Relaxed structures from a DFT study of interstitial O at the asymmetric 35.4° grain boundary (1 -4 1)/(-11 -4 5) (Σ27) in fcc Rh

They can include metastable forms and reference structures, such as a clean host or a free molecule. Learned potentials proposed many of the starting structures, and made any amorphous part.

The boundary with its guest (O2Rh222), relaxed in r2SCAN:
224
Lattice="8.0623 0 -0.004 2.6874 11.4019 -0.0006 0.3963 1.5087 33.9885" pbc="T T T"
Rh 1.344 5.701 0
Rh 6.723 5.708 0.016
Rh 2.686 1.283 0.496
Rh 5.374 1.267 0.456
Rh 8.069 1.27 0.462
Rh 6.717 8.227 0.849
Rh 4.023 8.224 0.861
Rh 9.4 8.227 0.867
Rh 2.684 3.813 1.373
Rh 5.376 3.808 1.381
Rh 8.08 3.8 1.369
Rh 4.032 10.771 1.781
Rh 6.724 10.76 1.765
Rh 9.398 10.772 1.776
Rh 2.675 6.332 2.235
Rh 5.366 6.332 2.231
Rh 8.065 6.333 2.243
Rh 1.352 1.922 2.743
Rh 4.033 1.899 2.728
Rh 6.718 1.915 2.701
Rh 2.671 8.849 3.097
Rh 5.382 8.847 3.073
Rh 8.054 8.849 3.083
Rh 1.365 4.449 3.646
Rh 4.001 4.428 3.606
Rh 6.745 4.417 3.58
Rh 5.401 11.405 4.004
Rh 8.068 11.408 4.009
Rh 10.72 11.388 3.998
Rh 3.979 6.953 4.465
Rh 6.736 6.954 4.459
Rh 9.427 6.965 4.543
Rh 5.384 2.538 4.98
Rh 8.034 2.556 4.989
Rh 2.707 2.578 5.057
Rh 4.04 9.477 5.249
Rh 6.74 9.481 5.304
Rh 9.36 9.476 5.302
Rh 5.384 5.059 5.695
Rh 8.099 5.1 5.836
Rh 2.679 5.152 6.027
Rh 1.327 0.643 6.101
Rh 4.073 0.655 6.287
Rh 6.697 0.665 6.287
Rh 5.335 7.639 6.557
Rh 8.042 7.632 6.71
Rh 1.218 3.082 7.315
Rh 4.062 3.163 7.324
Rh 2.628 10.05 7.298
Rh 5.39 10.02 7.436
Rh 8.039 10.102 7.63
Rh 2.507 7.461 7.732
Rh 6.681 4.313 7.757
Rh 4.571 5.74 7.982
Rh 6.921 1.957 8.445
Rh 1.057 0.673 8.573
Rh 2.351 4.95 8.762
O 5.674 11.46 8.765
Rh 8.217 6.378 8.881
Rh 6.042 7.936 9.043
Rh 4.662 1.09 9.155
Rh 3.75 9.316 9.375
Rh 9.611 10.926 9.497
Rh 2.479 2.542 9.692
Rh 8.261 3.891 9.806
Rh 6.031 5.383 10.025
Rh 3.766 6.867 10.145
Rh 9.559 8.304 10.182
Rh 7.401 9.819 10.374
Rh 5.124 11.292 10.672
Rh 8.189 1.444 10.814
Rh 5.95 2.844 10.807
Rh 3.795 4.35 11.014
Rh 1.52 5.804 11.141
Rh 7.371 7.312 11.286
Rh 5.158 8.751 11.491
Rh 2.874 10.256 11.668
Rh 8.676 11.757 11.788
Rh 3.784 1.823 11.918
Rh 1.538 3.296 12.078
Rh 7.362 4.765 12.216
Rh 5.13 6.244 12.372
Rh 2.868 7.707 12.507
Rh 8.705 9.189 12.63
Rh 6.478 10.678 12.816
Rh 1.533 0.763 12.969
Rh 7.344 2.247 13.142
Rh 5.118 3.714 13.244
Rh 2.881 5.19 13.405
Rh 8.702 6.66 13.551
Rh 6.479 8.138 13.719
Rh 4.225 9.614 13.863
Rh 10.036 11.1 14.008
Rh 5.113 1.184 14.173
Rh 2.876 2.654 14.306
Rh 8.704 4.135 14.46
Rh 6.462 5.607 14.601
Rh 4.214 7.094 14.746
Rh 10.031 8.563 14.889
Rh 7.813 10.042 15.058
Rh 5.568 11.516 15.193
Rh 0.624 1.609 15.362
Rh 6.455 3.086 15.518
Rh 4.223 4.56 15.648
Rh 1.984 6.032 15.788
Rh 7.81 7.509 15.958
Rh 5.57 8.983 16.095
Rh 3.318 10.465 16.229
Rh 9.147 11.95 16.409
Rh 4.22 2.025 16.551
Rh 1.982 3.5 16.687
Rh 7.807 4.979 16.85
Rh 5.564 6.456 16.994
Rh 3.322 7.934 17.139
Rh 9.147 9.413 17.302
Rh 6.909 10.888 17.438
Rh 1.982 0.962 17.579
Rh 7.811 2.448 17.759
Rh 5.559 3.93 17.893
Rh 3.319 5.404 18.031
Rh 9.145 6.88 18.201
Rh 6.906 8.353 18.341
Rh 4.674 9.827 18.47
Rh 10.505 11.304 18.626
Rh 5.561 1.397 18.796
Rh 3.316 2.871 18.931
Rh 1.098 4.35 19.099
Rh 6.915 5.819 19.242
Rh 4.666 7.306 19.388
Rh 2.425 8.777 19.528
Rh 8.253 10.258 19.682
Rh 6.016 11.728 19.815
Rh 1.093 1.813 19.98
Rh 6.904 3.299 20.126
Rh 4.65 4.775 20.269
Rh 2.427 6.253 20.438
Rh 8.248 7.723 20.584
Rh 6.011 9.199 20.745
Rh 3.785 10.666 20.846
Rh 9.596 12.15 21.019
Rh 4.651 2.235 21.173
Rh 2.424 3.724 21.359
Rh 8.261 5.206 21.482
Rh 5.999 6.669 21.616
Rh 3.767 8.147 21.772
Rh 9.591 9.617 21.911
Rh 7.345 11.089 22.071
Rh 2.453 1.156 22.201
Rh 8.255 2.656 22.321
Rh 5.971 4.162 22.498
Rh 3.758 5.601 22.703
Rh 9.609 7.109 22.847
Rh 7.334 8.563 22.975
Rh 5.179 10.069 23.182
Rh 2.94 11.469 23.175
Rh 6.005 1.621 23.317
Rh 3.728 3.094 23.615
Rh 1.57 4.609 23.806
Rh 7.363 6.045 23.843
Rh 5.098 7.53 23.964
Rh 2.868 9.022 24.183
Rh 8.65 10.371 24.297
Rh 1.518 1.987 24.491
Rh 7.379 3.597 24.614
Rh 6.467 11.823 24.834
Rh 5.087 4.977 24.945
Rh 2.912 6.535 25.107
O 5.472 1.451 25.219
Rh 8.778 7.963 25.227
Rh 10.072 12.239 25.415
Rh 4.208 10.956 25.544
Rh 6.558 7.173 26.006
Rh 4.448 8.6 26.231
Rh 8.622 5.452 26.256
Rh 3.09 2.811 26.359
Rh 5.739 2.892 26.553
Rh 8.5 2.862 26.691
Rh 7.067 9.75 26.664
Rh 9.911 9.831 26.673
Rh 3.087 5.281 27.278
Rh 5.794 5.274 27.432
Rh 4.432 12.248 27.702
Rh 7.056 12.257 27.702
Rh 9.802 12.27 27.888
Rh 8.45 7.761 27.961
Rh 3.03 7.812 28.152
Rh 5.745 7.854 28.294
Rh 1.769 3.437 28.686
Rh 4.389 3.432 28.684
Rh 7.089 3.436 28.74
Rh 8.422 10.334 28.932
Rh 3.095 10.357 29
Rh 5.745 10.375 29.008
Rh 1.702 5.947 29.445
Rh 4.393 5.959 29.53
Rh 7.15 5.96 29.524
Rh 0.409 1.524 29.991
Rh 3.061 1.505 29.98
Rh 5.728 1.508 29.985
Rh 9.764 8.464 30.342
Rh 4.384 8.496 30.408
Rh 7.128 8.485 30.383
Rh 3.075 4.064 30.905
Rh 5.747 4.066 30.916
Rh 8.458 4.064 30.892
Rh 9.777 10.99 31.245
Rh 4.411 10.998 31.288
Rh 7.096 11.014 31.261
Rh 3.064 6.58 31.746
Rh 5.763 6.581 31.757
Rh 8.454 6.581 31.753
Rh 1.731 2.14 32.213
Rh 7.097 2.142 32.208
Rh 4.404 2.153 32.224
Rh 3.049 9.113 32.62
Rh 5.753 9.105 32.607
Rh 8.445 9.1 32.615
Rh 1.729 4.686 33.122
Rh 4.412 4.686 33.139
Rh 7.106 4.689 33.128
Rh 3.06 11.643 33.527
Rh 5.754 11.645 33.533
Rh 8.443 11.629 33.493
Rh 4.406 7.205 33.972
